Relaxed structures from a DFT study of Sb on Nb's site in Nb (Im-3m)

They can include metastable forms and reference structures, such as a clean host or a free molecule. Learned potentials proposed many of the starting structures, and made any amorphous part.

A periodic cell (Nb127Sb), relaxed in PBEsol:
128
Lattice="0 13.0859 0 13.0859 0 0 0 0 -13.0859" pbc="T T T"
Nb 0 -0.001 -13.076
Nb 6.544 3.259 -13.07
Nb 3.256 6.545 -13.072
Nb 9.832 6.544 -13.071
Nb 6.544 9.835 -13.069
Nb 1.675 1.675 -11.493
Nb 11.41 1.674 -11.492
Nb 1.675 11.41 -11.493
Nb 11.411 11.409 -11.491
Nb 4.898 1.634 -11.447
Nb 8.188 1.633 -11.447
Nb 1.631 4.897 -11.449
Nb 4.91 4.913 -11.448
Nb 8.175 4.912 -11.447
Nb 11.454 4.897 -11.448
Nb 1.632 8.188 -11.449
Nb 4.91 8.178 -11.448
Nb 8.176 8.178 -11.446
Nb 11.455 8.187 -11.448
Nb 4.898 11.457 -11.447
Nb 8.188 11.457 -11.446
Nb 3.258 0 -9.817
Nb 6.542 0.002 -9.815
Nb 9.827 -0.001 -9.816
Nb -0.001 3.257 -9.817
Nb 3.274 3.275 -9.817
Nb 6.542 3.273 -9.816
Nb 9.81 3.275 -9.816
Nb -0.001 6.541 -9.818
Nb 3.27 6.543 -9.818
Nb 6.542 6.545 -9.815
Nb 9.813 6.542 -9.816
Nb 0 9.825 -9.817
Nb 3.274 9.811 -9.817
Nb 6.542 9.816 -9.814
Nb 9.81 9.81 -9.815
Sb 0 13.085 -9.817
Nb 4.898 1.632 -8.185
Nb 8.188 1.631 -8.184
Nb 1.631 4.896 -8.187
Nb 4.909 4.911 -8.185
Nb 8.175 4.91 -8.184
Nb 11.454 4.895 -8.186
Nb 1.631 8.187 -8.186
Nb 4.909 8.177 -8.184
Nb 8.175 8.176 -8.183
Nb 11.454 8.186 -8.185
Nb 4.897 11.455 -8.184
Nb 8.188 11.455 -8.183
Nb 1.675 1.674 -8.142
Nb 11.41 1.673 -8.141
Nb 1.675 11.409 -8.142
Nb 11.411 11.408 -8.141
Nb 6.543 3.256 -6.561
Nb 3.255 6.543 -6.563
Nb 9.831 6.542 -6.562
Nb 6.543 9.833 -6.56
Nb 0 13.084 -6.558
Nb 3.276 0 -6.542
Nb 6.544 0.001 -6.543
Nb 0 3.273 -6.542
Nb 3.305 3.305 -6.513
Nb 9.782 3.303 -6.511
Nb 0 6.54 -6.546
Nb 6.543 6.544 -6.543
Nb 0 9.808 -6.542
Nb 3.305 9.781 -6.512
Nb 9.782 9.78 -6.51
Nb 9.811 13.084 -6.54
Nb 1.633 1.63 -4.92
Nb 4.911 1.633 -4.906
Nb 8.177 1.632 -4.905
Nb 11.456 1.629 -4.919
Nb 1.633 4.909 -4.908
Nb 4.902 4.902 -4.916
Nb 8.187 4.901 -4.915
Nb 11.455 4.908 -4.907
Nb 1.632 8.175 -4.907
Nb 4.902 8.187 -4.915
Nb 8.187 8.186 -4.914
Nb 11.456 8.174 -4.906
Nb 1.633 11.453 -4.92
Nb 4.911 11.456 -4.905
Nb 8.177 11.455 -4.904
Nb 11.456 11.453 -4.919
Nb 3.273 0.001 -3.274
Nb 6.545 0.003 -3.272
Nb 9.816 0 -3.272
Nb 0.002 3.27 -3.275
Nb 3.257 3.256 -3.274
Nb 6.545 3.275 -3.273
Nb 9.833 3.254 -3.273
Nb 0.002 6.542 -3.275
Nb 3.274 6.545 -3.274
Nb 6.545 6.545 -3.273
Nb 9.816 6.543 -3.273
Nb 0.002 9.813 -3.274
Nb 3.257 9.832 -3.274
Nb 6.545 9.816 -3.272
Nb 9.833 9.831 -3.272
Nb 0.002 13.084 -3.274
Nb 1.633 1.631 -1.629
Nb 4.912 1.635 -1.64
Nb 8.177 1.634 -1.639
Nb 11.456 1.631 -1.628
Nb 1.633 4.91 -1.642
Nb 4.902 4.904 -1.632
Nb 8.187 4.903 -1.631
Nb 11.456 4.91 -1.641
Nb 1.633 8.176 -1.642
Nb 4.903 8.189 -1.631
Nb 8.187 8.188 -1.63
Nb 11.456 8.176 -1.64
Nb 1.633 11.455 -1.629
Nb 4.912 11.458 -1.639
Nb 8.177 11.457 -1.639
Nb 11.456 11.454 -1.628
Nb 3.276 0.002 -0.006
Nb 6.544 0.004 0
Nb 9.812 0.001 -0.005
Nb 0.001 3.274 -0.007
Nb 3.305 3.306 -0.036
Nb 9.782 3.306 -0.035
Nb 0.001 6.542 -0.003
Nb 6.544 6.547 -0.002
Nb 0.001 9.81 -0.006
Nb 3.306 9.783 -0.036
Nb 9.782 9.782 -0.034
